Relaxed surfaces of InAl4N5 (Cmc21)

Miller indices refer to the conventional cell with roughly a = 16.0 Å, b = 5.5 Å, c = 5.1 Å. A slab's termination, or an adsorbate's site, needn't be the most stable one. Unless it was free, the lattice is the bulk crystal's, which may come from another functional.

A (100) slab (16 Al, 4 In and 20 N atoms), relaxed in r2SCAN+rVV10 with the first 16 atoms held:
40
Lattice="5.099 0 0 0 5.4975 0 0 0 28.6588" pbc="T T F"
N 3.211 0.849 11.666
N 0.662 4.648 11.666
Al 5.092 0.9 11.776
Al 2.542 4.597 11.776
N 0.41 1.617 13.478
In 2.576 1.761 13.478
In 0.026 3.737 13.478
N 2.959 3.88 13.478
Al 5.092 0.9 15.181
Al 2.542 4.597 15.181
N 3.211 0.849 15.291
N 0.662 4.648 15.291
Al 2.559 1.835 16.743
N 0.638 1.864 16.685
N 3.187 3.633 16.685
Al 0.009 3.663 16.743
N 0.685 1.873 7.225
N 3.234 3.624 7.225
Al 2.461 2.01 7.373
Al 5.01 3.488 7.373
Al 0.021 0.902 8.66
N 3.192 0.895 8.674
N 0.643 4.602 8.674
Al 2.571 4.596 8.66
Al 2.554 1.841 10.233
Al 0.005 3.656 10.233
N 0.632 1.854 10.262
N 3.181 3.643 10.262
Al 0.009 0.914 18.222
Al 2.558 4.583 18.222
N 3.188 0.884 18.275
N 0.638 4.613 18.275
N 0.667 1.909 19.684
N 3.217 3.588 19.684
Al 2.548 1.837 19.804
Al 5.098 3.661 19.804
In 5.057 0.954 21.452
N 2.954 1.116 21.501
N 0.405 4.381 21.501
In 2.508 4.543 21.452

A (100) slab (16 Al, 4 In and 20 N atoms), relaxed in r2SCAN+rVV10:
40
Lattice="5.099 0 0 0 5.4975 0 0 0 28.8804" pbc="T T F"
N 0.696 1.896 7.298
N 3.245 3.602 7.298
Al 2.465 2.002 7.412
Al 5.014 3.496 7.412
N 3.229 0.838 8.602
N 0.68 4.66 8.602
Al 0.003 0.892 8.68
Al 2.553 4.606 8.68
N 0.407 1.607 10.428
In 2.58 1.761 10.442
In 0.03 3.737 10.442
N 2.956 3.89 10.428
Al 5.094 0.901 12.134
Al 2.545 4.597 12.134
N 3.213 0.849 12.249
N 0.664 4.649 12.249
N 0.639 1.864 13.641
N 3.189 3.634 13.641
Al 2.559 1.835 13.701
Al 0.01 3.662 13.701
Al 0.01 0.913 15.179
N 3.189 0.885 15.239
N 0.639 4.613 15.239
Al 2.559 4.584 15.179
N 0.664 1.9 16.631
N 3.213 3.598 16.631
Al 2.545 1.848 16.747
Al 5.094 3.65 16.747
In 0.03 0.988 18.439
In 2.58 4.509 18.439
N 2.956 1.141 18.452
N 0.407 4.356 18.452
Al 2.553 1.857 20.2
Al 0.003 3.641 20.2
N 0.68 1.911 20.279
N 3.229 3.586 20.279
Al 5.014 0.747 21.469
Al 2.465 4.75 21.469
N 3.245 0.853 21.583
N 0.696 4.645 21.583

A (110) slab (16 Al, 4 In and 20 N atoms), relaxed in r2SCAN+rVV10 with the first 16 atoms held:
40
Lattice="5.099 0 0 0 8.469 0 0 0 24.0093" pbc="T T F"
N 3.211 1.99 10.189
Al 5.092 1.902 10.273
Al 2.559 3.684 10.65
N 0.638 3.638 10.696
N 3.211 7.03 11.366
Al 5.092 7.151 11.378
N 0.41 0.525 11.504
In 2.576 0.571 11.639
N 3.187 4.212 12.37
Al 0.009 4.277 12.379
N 0.638 6.041 12.778
Al 2.559 5.976 12.769
In 0.026 1.213 13.508
N 2.959 1.259 13.644
Al 2.542 3.102 13.77
N 0.662 3.223 13.782
N 3.232 2.51 7.245
Al 4.991 2.679 7.454
N 0.686 4.274 7.656
Al 2.457 4.041 7.786
In 5.058 7.893 8.333
N 2.979 7.928 8.388
Al 2.579 1.271 8.486
N 0.681 1.402 8.534
Al 0.022 4.831 9.299
N 3.207 4.866 9.275
Al 2.559 6.611 9.629
N 0.68 6.512 9.749
N 3.206 6.629 14.447
Al 0.024 6.557 14.545
Al 2.552 8.355 14.929
N 0.673 8.267 14.985
N 3.238 3.755 15.447
Al 0.033 3.71 15.558
Al 2.441 5.392 15.587
N 0.684 5.404 15.812
Al 4.99 0.67 16.405
N 3.245 0.342 16.587
N 0.443 2.349 16.781
In 2.514 2.267 16.816

A (310) slab (24 Al, 6 In and 30 N atoms), relaxed in r2SCAN+rVV10:
60
Lattice="5.099 0 0 0 11.4965 0 0 0 25.7849" pbc="T T F"
N 0.698 4.187 7.12
Al 2.438 3.989 7.427
In 5.089 2.373 7.822
N 3.007 2.336 7.889
N 3.235 5.455 8.245
N 0.679 7.133 8.235
Al 0.025 5.428 8.331
Al 2.442 7.108 8.299
N 0.678 10.226 8.939
Al 2.44 10.148 9.155
Al 0.045 8.52 9.255
N 3.215 8.461 9.307
Al 2.556 1.721 9.588
N 0.677 1.699 9.726
N 3.214 0.02 10.105
N 0.399 4.717 10.134
Al 0.032 11.485 10.113
In 2.574 4.809 10.273
N 3.214 2.901 10.923
Al 5.096 3.029 10.871
Al 2.53 8.075 11.118
N 0.658 8.203 11.059
In 0.039 6.254 11.59
N 2.965 6.35 11.712
N 0.642 11.138 11.93
Al 2.558 11.153 11.89
N 3.209 9.424 12.219
Al 5.096 9.396 12.327
N 0.646 2.703 12.628
Al 2.564 2.639 12.661
Al 0.014 0.971 13.124
N 3.196 0.907 13.157
Al 2.547 5.71 13.458
N 0.66 5.682 13.566
Al 0.009 3.954 13.895
N 3.192 3.969 13.855
N 0.416 8.756 14.073
In 2.588 8.853 14.195
N 3.208 6.904 14.726
Al 5.08 7.031 14.667
Al 2.547 0.581 14.914
N 0.664 0.709 14.862
In 0.025 10.298 15.512
N 0.665 3.59 15.68
Al 2.582 3.622 15.672
N 2.949 10.39 15.651
N 3.227 1.911 16.059
Al 0.006 1.889 16.197
N 0.666 6.646 16.478
Al 2.594 6.586 16.53
Al 4.99 4.959 16.63
N 3.227 4.881 16.846
Al 4.992 7.998 17.486
N 0.685 9.651 17.54
Al 2.574 9.679 17.454
N 3.229 7.973 17.55
N 0.458 1.274 17.896
In 2.539 1.237 17.963
Al 4.988 11.117 18.358
N 3.248 10.919 18.665

A (010) slab (32 Al, 8 In and 40 N atoms), relaxed in r2SCAN+rVV10:
80
Lattice="5.099 0 0 0 16.0211 0 0 0 23.6363" pbc="T T F"
N 3.233 6.188 7.179
N 3.233 9.833 7.179
N 3.231 3.201 7.321
N 3.231 12.82 7.321
N 2.97 0 7.424
In 5.036 0 7.364
Al 4.964 6.328 7.468
Al 4.964 9.693 7.468
Al 4.976 3.276 7.561
Al 4.976 12.745 7.561
N 0.455 8.011 7.894
In 2.59 8.011 7.903
Al 2.58 1.683 8.102
Al 2.592 4.745 8.088
Al 2.592 11.276 8.088
Al 2.58 14.338 8.102
N 0.695 1.784 8.211
N 0.669 4.827 8.196
N 0.669 11.194 8.196
N 0.695 14.237 8.211
N 3.219 1.8 9.926
N 3.219 14.221 9.926
Al 5.092 1.684 10
N 3.196 4.808 9.971
N 3.196 11.213 9.971
Al 5.092 14.337 10
Al 0.002 4.759 10.05
In 0.018 8.011 10.076
N 2.96 8.011 10.145
Al 0.002 11.262 10.05
N 0.425 0 10.689
In 2.585 0 10.817
N 0.647 3.203 10.928
Al 2.574 3.26 10.886
Al 2.558 6.328 10.886
Al 2.558 9.693 10.886
N 0.647 12.818 10.928
Al 2.574 12.761 10.886
N 0.675 6.217 10.98
N 0.675 9.804 10.98
N 3.196 3.203 12.708
N 3.224 6.217 12.656
N 3.224 9.804 12.656
N 3.196 12.818 12.708
In 0.036 0 12.82
Al 0.024 3.26 12.751
Al 0.009 6.328 12.75
Al 0.009 9.693 12.75
Al 0.024 12.761 12.751
N 2.974 0 12.947
N 0.411 8.011 13.492
Al 2.542 1.684 13.637
Al 2.552 4.759 13.586
In 2.567 8.011 13.56
Al 2.552 11.262 13.586
Al 2.542 14.337 13.637
N 0.67 1.8 13.711
N 0.647 4.808 13.665
N 0.647 11.213 13.665
N 0.67 14.221 13.711
N 3.244 1.784 15.426
N 3.218 4.827 15.44
N 3.218 11.194 15.44
N 3.244 14.237 15.426
Al 0.031 1.683 15.534
Al 0.042 4.745 15.548
Al 0.042 11.276 15.548
Al 0.031 14.338 15.534
In 0.04 8.011 15.733
N 3.004 8.011 15.743
Al 2.426 3.276 16.075
Al 2.426 12.745 16.075
N 0.42 0 16.212
Al 2.415 6.328 16.168
Al 2.415 9.693 16.168
In 2.487 0 16.272
N 0.682 3.201 16.315
N 0.682 12.82 16.315
N 0.684 6.188 16.457
N 0.684 9.833 16.457

A (510) slab (32 Al, 8 In and 40 N atoms), relaxed in r2SCAN+rVV10:
80
Lattice="5.099 0 0 0 15.9079 0 0 0 23.8639" pbc="T T F"
N 0.686 1.84 7.138
N 0.402 14.186 7.208
In 2.479 14.29 7.292
Al 2.411 1.756 7.477
N 0.684 4.92 7.515
N 0.686 8.063 7.464
N 0.691 11.15 7.523
Al 2.442 4.914 7.587
Al 2.438 8.037 7.69
Al 2.439 11.125 7.714
Al 0.03 3.295 8.033
N 3.244 3.31 7.962
In 0.044 0.127 8.137
Al 0.05 6.5 8.177
N 3.225 6.453 8.246
Al 0.055 9.598 8.245
Al 0.029 12.692 8.239
N 2.993 0.211 8.295
N 3.231 9.584 8.3
N 3.237 12.632 8.37
N 0.404 3.024 9.95
N 0.667 6.608 9.998
In 2.567 3.155 10.072
Al 2.532 6.499 10.087
Al 2.554 9.643 10.146
N 0.645 12.804 10.1
N 0.647 9.652 10.152
Al 2.555 12.769 10.166
N 0.666 15.899 10.243
Al 2.537 15.895 10.165
N 3.219 8.057 10.841
Al 0.003 8.064 10.937
Al 0.002 1.539 11.035
In 0.036 4.86 10.979
Al 0.023 11.238 10.97
N 3.196 11.188 11.023
Al 0.021 14.335 11.029
N 3.195 14.335 11.002
N 3.216 1.445 11.122
N 2.972 4.982 11.085
N 0.667 11.373 12.742
N 0.646 1.63 12.84
N 0.422 7.836 12.779
Al 2.552 11.278 12.829
Al 2.571 14.39 12.835
Al 2.572 1.579 12.894
Al 2.552 4.754 12.927
In 2.586 7.957 12.885
N 0.645 14.39 12.862
N 0.669 4.76 13.023
N 3.216 12.826 13.621
Al 0.006 0.048 13.698
Al 0.004 3.174 13.717
N 3.196 3.165 13.712
Al 5.086 12.83 13.699
N 3.194 0.013 13.764
Al 5.082 6.318 13.777
In 0.017 9.662 13.792
N 3.216 6.209 13.866
N 2.954 9.794 13.914
N 0.687 0.185 15.494
Al 2.578 0.125 15.625
N 0.682 3.233 15.564
Al 2.604 3.219 15.619
N 0.676 6.365 15.618
N 0.443 12.606 15.569
Al 2.599 6.317 15.687
In 2.593 12.69 15.727
Al 2.579 9.522 15.831
N 0.695 9.507 15.902
Al 4.989 1.692 16.15
Al 4.988 4.78 16.174
N 3.24 1.667 16.341
N 3.233 7.897 16.349
Al 4.991 7.903 16.277
N 3.236 4.754 16.4
Al 4.961 11.061 16.387
In 5.028 14.435 16.572
N 3.235 10.978 16.726
N 2.952 14.539 16.656

A (530) slab (56 Al, 14 In and 70 N atoms), relaxed in r2SCAN+rVV10:
140
Lattice="5.099 0 0 0 27.6842 0 0 0 24.2583" pbc="T T F"
N 3.254 18.739 7.123
N 0.432 25.673 7.125
N 0.697 9.416 7.279
In 2.516 25.647 7.272
N 3.225 1.911 7.399
N 2.996 7.399 7.444
In 5.077 7.471 7.396
N 3.248 12.874 7.413
N 0.697 14.631 7.426
N 3.244 23.718 7.431
N 0.681 3.735 7.468
Al 2.44 9.122 7.52
Al 5 18.771 7.464
N 0.707 20.371 7.544
Al 4.989 2.129 7.585
Al 2.451 3.525 7.644
Al 5.015 13.027 7.61
Al 2.461 14.464 7.579
Al 2.487 20.288 7.601
Al 4.997 24.009 7.614
N 0.422 17.453 8.665
In 2.579 17.52 8.711
Al 0.005 10.199 8.81
N 3.222 10.236 8.76
Al 0.013 15.621 8.834
Al 2.561 0.984 8.877
N 0.675 1.11 8.903
Al 2.558 6.378 8.943
Al 2.573 11.984 8.889
N 3.221 15.505 8.904
In 0.036 26.771 8.919
Al 0.027 4.604 8.978
N 3.208 4.604 8.957
N 0.652 11.981 8.982
N 3.218 21.243 9.016
Al 0.027 21.302 8.985
Al 2.576 23.024 9.007
N 0.662 23.092 9.034
N 0.677 6.342 9.073
N 2.97 26.831 9.056
N 0.413 9.122 10.345
N 3.21 1.963 10.384
Al 5.098 1.907 10.496
Al 5.096 7.291 10.55
In 2.579 9.166 10.506
N 3.187 12.887 10.5
Al 0.014 12.967 10.517
Al 2.565 14.713 10.514
N 0.636 14.786 10.489
In 0.031 18.493 10.541
N 0.642 3.703 10.59
Al 2.567 3.726 10.553
N 3.217 7.142 10.555
N 2.96 18.54 10.633
Al 2.546 20.386 10.575
N 0.668 20.527 10.58
Al 0.015 23.945 10.631
N 3.195 23.964 10.566
Al 2.548 25.747 10.585
N 0.667 25.698 10.687
N 0.419 0.795 11.954
N 3.193 15.649 12.042
N 3.217 21.355 12.034
In 2.582 0.864 12.088
N 3.197 4.583 12.125
Al 0.018 4.656 12.117
Al 2.568 6.391 12.141
N 0.648 6.465 12.133
Al 2.55 12.087 12.101
N 0.668 12.208 12.098
Al 0.018 15.624 12.093
Al 2.548 17.442 12.11
Al 5.097 21.29 12.148
In 0.032 10.184 12.17
N 0.667 17.377 12.224
N 0.644 23.082 12.216
Al 2.567 23.107 12.165
N 3.217 26.524 12.16
Al 0 26.645 12.158
N 2.968 10.253 12.304
N 3.216 13.034 13.572
Al 2.564 14.787 13.627
N 0.411 20.191 13.625
Al 2.547 3.757 13.709
N 0.668 3.905 13.703
Al 0.018 7.322 13.705
N 3.191 7.345 13.668
Al 5.097 12.985 13.673
N 0.645 14.768 13.692
N 3.217 18.205 13.678
Al 5.095 18.346 13.684
In 2.58 20.239 13.717
Al 0.015 24.019 13.745
Al 2.563 25.765 13.741
In 0.029 1.882 13.752
Al 2.548 9.141 13.763
N 3.186 23.946 13.77
N 0.638 25.845 13.758
N 2.962 1.925 13.914
N 0.661 9.084 13.874
N 3.227 4.706 15.185
N 0.42 11.901 15.203
N 3.211 15.64 15.224
N 0.669 17.489 15.242
Al 0.009 4.67 15.315
N 0.658 6.443 15.301
Al 2.576 6.444 15.281
In 2.586 11.961 15.339
Al 0.026 15.708 15.251
Al 2.577 17.43 15.274
N 3.202 26.751 15.277
Al 2.555 0.849 15.448
N 3.225 9.938 15.355
Al 0.012 10.064 15.381
Al 2.563 23.111 15.424
N 0.672 23.227 15.354
Al 0.024 26.748 15.369
N 0.673 0.811 15.498
In 0.029 21.212 15.547
N 2.972 21.279 15.593
Al 5.001 7.523 16.614
Al 2.448 14.722 16.645
Al 2.466 25.705 16.648
Al 4.99 1.925 16.739
Al 2.439 8.919 16.674
N 3.256 18.361 16.714
Al 5.036 18.444 16.658
Al 5.011 24.268 16.679
N 0.446 3.649 16.814
N 3.231 7.313 16.79
N 0.695 15.014 16.828
Al 2.45 19.96 16.794
N 3.246 24.101 16.832
N 0.699 25.857 16.846
In 2.527 3.577 16.862
N 0.676 9.137 16.859
N 3.246 1.632 16.98
In 5.066 13.085 16.986
N 2.982 13.059 17.133
N 0.704 19.993 17.135

A (110) slab (32 Al, 8 In and 40 N atoms), relaxed in r2SCAN+rVV10:
80
Lattice="5.099 0 0 0 16.9381 0 0 0 25.1477" pbc="T T F"
N 3.233 2.508 7.242
Al 4.989 2.685 7.462
N 0.688 4.275 7.663
Al 2.457 4.034 7.797
N 2.995 7.901 8.325
In 5.076 7.973 8.293
N 2.972 16.403 8.395
In 5.042 16.387 8.35
Al 2.576 1.274 8.482
N 0.682 1.414 8.546
N 0.695 9.907 8.551
Al 2.44 9.579 8.732
Al 0.027 4.85 9.301
N 3.21 4.86 9.284
N 3.233 13.319 9.362
Al 2.557 6.604 9.592
Al 4.988 13.323 9.605
Al 2.582 15.022 9.586
N 0.677 6.541 9.716
N 0.693 14.961 9.718
N 3.211 1.998 10.177
Al 0.001 10.37 10.205
N 3.22 10.443 10.16
Al 5.098 1.917 10.29
Al 2.573 12.15 10.618
N 0.644 3.658 10.712
Al 2.57 3.687 10.68
N 0.656 12.082 10.733
N 3.217 7.047 11.318
Al 5.097 7.176 11.353
N 3.218 15.505 11.35
Al 5.094 15.641 11.381
N 0.422 0.531 11.496
N 0.413 9.015 11.494
In 2.593 0.569 11.619
In 2.581 9.044 11.665
N 3.196 4.226 12.397
Al 0.026 4.292 12.406
N 3.192 12.646 12.396
Al 0.009 12.715 12.438
Al 2.558 6.008 12.71
Al 2.575 14.43 12.741
N 0.643 6.076 12.751
N 0.646 14.496 12.751
In 0.043 1.216 13.529
In 0.031 9.679 13.483
N 2.971 1.253 13.652
N 2.962 9.708 13.654
Al 2.545 3.082 13.767
N 0.668 3.217 13.797
Al 2.548 11.546 13.795
N 0.668 11.675 13.829
N 3.205 6.641 14.414
N 3.194 15.064 14.436
Al 0.023 6.572 14.53
Al 0.021 15.036 14.468
Al 2.551 8.353 14.942
Al 2.548 16.805 14.858
N 0.671 8.28 14.988
N 0.662 16.725 14.971
N 3.243 3.761 15.43
N 3.227 12.182 15.432
Al 2.438 5.399 15.542
Al 0.032 3.7 15.562
Al 0.008 12.119 15.555
N 0.683 5.403 15.786
Al 2.577 13.872 15.847
N 0.66 13.862 15.864
Al 4.99 9.144 16.415
N 3.231 0.371 16.602
N 3.244 8.815 16.596
Al 0.026 0.51 16.666
N 0.422 2.319 16.753
In 2.493 2.335 16.797
N 0.445 10.821 16.823
In 2.526 10.749 16.855
Al 5.007 14.689 17.35
N 3.238 14.447 17.485
Al 2.439 16.037 17.686
N 0.683 16.214 17.906
